Relaxed point defects in Ni2CuAl3 (Cmmm)

Each is one defect in a periodic cell, named by the atoms that it adds and removes. Nearby atoms may have rearranged, and its site needn't be the most stable one. Unless it was free, the lattice is the bulk crystal's, which may come from another functional.

One Cu vacancy (Al36Cu11Ni24), relaxed in r2SCAN:
71
Lattice="6.1228 6.1195 -5.8043 -6.1228 6.1195 -5.8043 -6.1228 6.1195 5.8043" pbc="T T T"
Ni -2.064 10.175 -8.69
Al 2.024 8.164 -7.308
Al -4.115 10.207 -7.312
Al 0.003 10.205 -7.304
Al -2.017 12.239 -7.307
Al -4.115 14.271 -7.312
Al -2.018 8.098 -7.24
Ni -6.117 6.119 -5.804
Cu 2.017 6.119 -5.804
Cu -4.122 8.181 -5.804
Ni 0.033 8.196 -5.804
Ni -6.105 10.181 -5.804
Cu -2.026 10.192 -5.804
Cu 2.016 10.187 -5.804
Cu -4.103 12.239 -5.804
Ni -6.105 14.297 -5.804
Cu -4.122 16.297 -5.804
Al -0.065 6.119 -4.384
Al -2.018 8.098 -4.368
Al -4.063 6.119 -4.348
Al 4.107 6.119 -4.3
Al -6.129 8.165 -4.3
Al 2.024 8.164 -4.3
Al -4.115 10.207 -4.297
Al 0.003 10.205 -4.305
Al -6.119 12.239 -4.311
Al -2.017 12.239 -4.302
Al -4.115 14.271 -4.297
Al -6.129 16.313 -4.3
Ni -4.041 4.097 -2.929
Ni -0.021 4.103 -2.939
Ni -6.101 6.119 -2.911
Ni -2.058 6.119 -2.878
Ni 2.039 6.119 -2.918
Ni -4.041 8.142 -2.929
Ni -0.021 8.136 -2.939
Ni -8.187 8.183 -2.886
Ni -6.144 10.223 -2.865
Ni -2.064 10.175 -2.919
Ni -8.181 12.239 -2.926
Ni -4.083 12.239 -2.886
Ni -6.144 14.255 -2.865
Al -0.006 2.045 -1.504
Al -2.013 4.076 -1.497
Al -4.107 6.119 -1.495
Al 0.004 6.119 -1.493
Al -6.12 8.154 -1.499
Al -2.013 8.163 -1.497
Al -4.099 10.195 -1.504
Al -0.006 10.194 -1.504
Al -10.186 12.239 -1.456
Al -2.016 12.239 -1.504
Al -8.141 10.26 -1.436
Al -6.188 12.239 -1.42
Cu -2.02 2.043 0
Ni -6.119 6.119 0
Cu -2.021 6.119 0
Cu -8.149 8.167 0
Cu -4.107 8.171 0
Ni -6.09 10.163 0
Cu -2.02 10.196 0
Al -8.141 10.26 1.436
Al -2.013 4.076 1.497
Al -4.107 6.119 1.495
Al -6.12 8.154 1.499
Al -2.013 8.163 1.497
Al -4.099 10.195 1.504
Ni -4.041 4.097 2.929
Ni -6.101 6.119 2.911
Ni -4.041 8.142 2.929
Ni -8.187 8.183 2.886
